Relaxed crystal structures

YPd2Al (P63/mmc), relaxed in r2SCAN:
{"group": "P6_3/mmc", "cell": {"a": 4.343, "c": 9.171}, "sites": [["Y", "2c", "1/3", "2/3", 0.25], ["Pd", "4f", "1/3", "2/3", 0.5777], ["Al", "2a", 0, 0, 0]]}

Pd2BeAl (P4/mmm), relaxed in r2SCAN:
{"group": "P4/mmm", "cell": {"a": 2.913, "c": 5.997}, "sites": [["Be", "1a", 0, 0, 0], ["Al", "1b", 0, 0, 0.5], ["Pd", "2h", 0.5, 0.5, 0.2341]]}

Pd4Be3Al (Im-3m), relaxed in r2SCAN:
{"group": "Im-3m", "cell": {"a": 5.776}, "sites": [["Al", "2a", 0, 0, 0], ["Be", "6b", 0, 0.5, 0.5], ["Pd", "8c", 0.25, 0.25, 0.25]]}

Pd4Be3Al (P4/mmm), relaxed in r2SCAN:
{"group": "P4/mmm", "cell": {"a": 2.804, "c": 12.103}, "sites": [["Al", "1a", 0, 0, 0], ["Pd", "2h", 0.5, 0.5, 0.146], ["Be", "2g", 0, 0, 0.2644], ["Pd", "2h", 0.5, 0.5, 0.3829], ["Be", "1b", 0, 0, 0.5]]}

RuPdAl2 (P4/mmm), relaxed in r2SCAN:
{"group": "P4/mmm", "cell": {"a": 4.198, "c": 3.073}, "sites": [["Ru", "1a", 0, 0, 0], ["Pd", "1c", 0.5, 0.5, 0], ["Al", "2e", 0, 0.5, 0.5]]}

Rh2Pd2Be3Al (P4/mmm), relaxed in r2SCAN:
{"group": "P4/mmm", "cell": {"a": 2.864, "c": 11.339}, "sites": [["Al", "1a", 0, 0, 0], ["Pd", "2h", 0.5, 0.5, 0.1362], ["Be", "2g", 0, 0, 0.2776], ["Rh", "2h", 0.5, 0.5, 0.3794], ["Be", "1b", 0, 0, 0.5]]}

Co2Pd2Be3Al (P4/mmm), relaxed in r2SCAN:
{"group": "P4/mmm", "cell": {"a": 2.753, "c": 11.103}, "sites": [["Al", "1a", 0, 0, 0], ["Co", "2h", 0.5, 0.5, 0.1315], ["Be", "2g", 0, 0, 0.2347], ["Pd", "2h", 0.5, 0.5, 0.3722], ["Be", "1b", 0, 0, 0.5]]}

Ni2Pd2Be3Al (P4/mmm), relaxed in r2SCAN:
{"group": "P4/mmm", "cell": {"a": 2.742, "c": 11.369}, "sites": [["Al", "1a", 0, 0, 0], ["Ni", "2h", 0.5, 0.5, 0.136], ["Be", "2g", 0, 0, 0.2408], ["Pd", "2h", 0.5, 0.5, 0.3738], ["Be", "1b", 0, 0, 0.5]]}

CoPdBeAl (P4mm), relaxed in r2SCAN:
{"group": "P4mm", "cell": {"a": 2.821, "c": 5.708}, "sites": [["Al", "1a", 0, 0, 0], ["Co", "1b", 0.5, 0.5, 0.2421], ["Be", "1a", 0, 0, 0.4417], ["Pd", "1b", 0.5, 0.5, 0.7072]]}

Rh2Pd2Be3Al (P4/mmm), relaxed in PBEsol:
{"group": "P4/mmm", "cell": {"a": 2.836, "c": 11.32}, "sites": [["Al", "1a", 0, 0, 0], ["Rh", "2h", 0.5, 0.5, 0.1364], ["Be", "2g", 0, 0, 0.2484], ["Pd", "2h", 0.5, 0.5, 0.3786], ["Be", "1b", 0, 0, 0.5]]}

Ru2Pd2Be3Al (P4/mmm), relaxed in r2SCAN:
{"group": "P4/mmm", "cell": {"a": 2.851, "c": 11.418}, "sites": [["Al", "1a", 0, 0, 0], ["Ru", "2h", 0.5, 0.5, 0.1361], ["Be", "2g", 0, 0, 0.2462], ["Pd", "2h", 0.5, 0.5, 0.3787], ["Be", "1b", 0, 0, 0.5]]}
